Relaxed structures: Ag2Ga2STe3

In Ag2Ga2STe3, one Te atom in 12 (site 1 of 2) was replaced by P, As or Sb. All runs used one cell of 32 atoms, in which the atoms and the lattice relaxed.

P substituting for Te (site 1 of 2) in Ag2Ga2STe3 (C2), 1 in 12, spin-polarized, relaxed in r2SCAN:
32
Lattice="-2.6833 6.2967 5.4093 -2.6833 -6.2967 5.4093 12.8603 0 0.0704" pbc="T T T"
Ag 11.001 0.024 0.95
Te 2.667 1.43 1.393
Ga 6.895 -0.208 1.965
S -1.261 1.701 2.691
S 5.138 -1.496 2.824
Ga 3.285 -0.227 3.342
Ga 9.702 2.931 3.347
Ga 9.567 -3.342 3.396
Te 7.699 1.369 3.938
Te 1.261 -1.731 4.039
Te 1.25 4.532 4.07
Ag 5.656 3.14 4.47
Ag -0.791 0.058 4.568
Ag 5.191 -3.363 4.783
P 3.747 -5.238 5.444
Te -2.683 -1.857 5.409
Te 3.747 1.289 5.444
Te -2.683 4.406 5.409
Ag 2.302 -3.363 6.106
Ag 8.284 0.058 6.321
Ag 1.838 3.14 6.419
Te 6.233 -1.731 6.85
Te 6.244 4.532 6.819
Te -0.206 1.369 6.951
Ga -2.073 -3.342 7.493
Ga 4.208 -0.227 7.547
Ga -2.208 2.931 7.542
S 2.356 -1.496 8.064
S 8.754 1.701 8.198
Ga 0.599 -0.208 8.924
Te 4.826 1.43 9.495
Ag -3.507 0.024 9.939

P substituting for Te (site 1 of 2) in Ag2Ga2STe3 (C2), 1 in 12, spin-polarized, relaxed in PBEsol:
32
Lattice="-2.6545 6.1804 5.329 -2.6545 -6.1804 5.329 12.8758 0 0.1456" pbc="T T T"
Ag 11.009 0.036 0.982
Te 2.694 1.421 1.371
Ga 6.907 -0.196 1.969
S -1.263 1.613 2.659
S 5.157 -1.518 2.823
Ga 3.303 -0.233 3.314
Ga 9.611 -3.302 3.4
Ga 9.722 2.867 3.368
Te 1.269 -1.701 4.028
Te 7.702 1.343 3.97
Te 1.253 4.46 4.051
Ag -0.766 0.044 4.515
Ag 5.686 3.09 4.466
Ag 5.24 -3.269 4.741
Te -2.654 -1.801 5.329
Te -2.654 4.369 5.329
P 3.783 -5.089 5.402
Te 3.783 1.3 5.402
Ag 2.327 -3.269 6.063
Ag 8.333 0.044 6.288
Ag 1.881 3.09 6.338
Te 6.298 -1.701 6.776
Te -0.135 1.343 6.834
Te 6.314 4.46 6.752
Ga -2.044 -3.302 7.403
Ga -2.155 2.867 7.436
Ga 4.264 -0.233 7.49
S 2.41 -1.518 7.981
S 8.83 1.613 8.144
Ga 0.66 -0.196 8.834
Te 4.873 1.421 9.432
Ag -3.442 0.036 9.821

As substituting for Te (site 1 of 2) in Ag2Ga2STe3 (C2), 1 in 12, spin-polarized, relaxed in r2SCAN:
32
Lattice="-2.6965 6.3016 5.445 -2.6965 -6.3016 5.445 12.8846 0 0.051" pbc="T T T"
Ag 11.008 0 0.958
Te 2.626 1.398 1.404
Ga 6.914 -0.195 2
S -1.287 1.697 2.706
S 5.128 -1.484 2.792
Ga 9.601 -3.358 3.405
Ga 3.273 -0.234 3.364
Ga 9.706 2.921 3.373
Te 1.255 -1.752 4.041
Te 7.711 1.359 3.994
Te 1.258 4.526 4.068
Ag 5.666 3.136 4.513
Ag -0.801 0.032 4.563
Ag 5.354 -3.265 4.686
Te -2.696 -1.871 5.445
Te -2.696 4.407 5.445
As 3.746 -5.13 5.471
Te 3.746 1.276 5.471
Ag 2.138 -3.265 6.255
Ag 8.293 0.032 6.378
Ag 1.826 3.136 6.428
Te 6.237 -1.752 6.9
Te -0.22 1.359 6.947
Te 6.233 4.526 6.873
Ga -2.11 -3.358 7.536
Ga 4.219 -0.234 7.577
Ga -2.214 2.921 7.568
S 2.364 -1.484 8.149
S 8.778 1.697 8.235
Ga 0.577 -0.195 8.942
Te 4.866 1.398 9.537
Ag -3.516 0 9.983

As substituting for Te (site 1 of 2) in Ag2Ga2STe3 (C2), 1 in 12, spin-polarized, relaxed in PBEsol:
32
Lattice="-2.6753 6.1806 5.3718 -2.6753 -6.1806 5.3718 12.9082 0 0.112" pbc="T T T"
Ag 11.025 0.003 0.996
Te 2.63 1.367 1.38
Ga 6.928 -0.165 1.985
S -1.293 1.613 2.682
S 5.154 -1.494 2.772
Ga 3.293 -0.244 3.341
Ga 9.649 -3.31 3.4
Ga 9.725 2.853 3.388
Te 1.264 -1.728 4.036
Te 7.715 1.329 4.023
Te 1.267 4.453 4.051
Ag -0.777 0.013 4.509
Ag 5.698 3.082 4.504
Ag 5.443 -3.183 4.623
As 3.779 -4.937 5.428
Te -2.675 -1.808 5.372
Te 3.779 1.291 5.428
Te -2.675 4.368 5.372
Ag 2.115 -3.183 6.233
Ag 8.335 0.013 6.346
Ag 1.86 3.082 6.352
Te 6.294 -1.728 6.82
Te -0.157 1.329 6.833
Te 6.291 4.453 6.804
Ga -2.092 -3.31 7.455
Ga 4.265 -0.244 7.514
Ga -2.167 2.853 7.467
S 2.403 -1.494 8.084
S 8.85 1.613 8.174
Ga 0.63 -0.165 8.871
Te 4.928 1.367 9.475
Ag -3.467 0.003 9.86

Sb substituting for Te (site 1 of 2) in Ag2Ga2STe3 (C2), 1 in 12, spin-polarized, relaxed in r2SCAN:
32
Lattice="-2.7079 6.3054 5.5024 -2.7079 -6.3054 5.5024 12.9376 0 0.0512" pbc="T T T"
Ag 11.028 -0.033 0.964
Te 2.583 1.361 1.434
Ga 6.956 -0.199 2.106
S -1.335 1.681 2.715
S 5.127 -1.489 2.79
Ga 9.682 -3.389 3.447
Ga 3.279 -0.243 3.412
Ga 9.731 2.903 3.437
Te 1.233 -1.752 4.038
Te 7.742 1.351 4.112
Te 1.275 4.51 4.061
Ag -0.84 0.015 4.572
Ag 5.692 3.148 4.608
Ag 5.617 -3.128 4.678
Sb 3.761 -4.975 5.528
Te -2.708 -1.902 5.502
Te 3.761 1.258 5.528
Te -2.708 4.399 5.502
Ag 1.905 -3.128 6.378
Ag 1.83 3.148 6.448
Ag 8.361 0.015 6.484
Te -0.22 1.351 6.944
Te 6.289 -1.752 7.018
Te 6.247 4.51 6.995
Ga -2.161 -3.389 7.609
Ga 4.243 -0.243 7.644
Ga -2.209 2.903 7.619
S 2.395 -1.489 8.266
S -4.081 1.681 8.29
Ga 0.566 -0.199 8.95
Te 4.939 1.361 9.622
Ag -3.506 -0.033 10.092

Sb substituting for Te (site 1 of 2) in Ag2Ga2STe3 (C2), 1 in 12, spin-polarized, relaxed in PBEsol:
32
Lattice="-2.6807 6.1902 5.4297 -2.6807 -6.1902 5.4297 12.938 0 0.1147" pbc="T T T"
Ag 11.032 -0.034 1.008
Te 2.602 1.334 1.399
Ga 6.962 -0.183 2.102
S 5.144 -1.504 2.773
S 11.61 1.603 2.795
Ga 3.298 -0.245 3.387
Ga 9.7 -3.336 3.453
Ga 9.739 2.84 3.45
Te 1.242 -1.722 4.03
Te 1.282 4.434 4.05
Te 7.737 1.322 4.139
Ag -0.813 0.008 4.515
Ag 5.663 -3.055 4.638
Ag 5.714 3.092 4.594
Te -2.681 -1.829 5.43
Te -2.681 4.359 5.43
Sb 3.788 -4.817 5.487
Te 3.788 1.276 5.487
Ag 1.914 -3.055 6.336
Ag 1.863 3.092 6.38
Ag 8.39 0.008 6.459
Te -0.16 1.322 6.835
Te 6.335 -1.722 6.944
Te 6.295 4.434 6.924
Ga -2.123 -3.336 7.522
Ga -2.162 2.84 7.524
Ga 4.278 -0.245 7.587
S 2.433 -1.504 8.201
S -4.033 1.603 8.179
Ga 0.615 -0.183 8.872
Te 4.975 1.334 9.575
Ag -3.455 -0.034 9.966
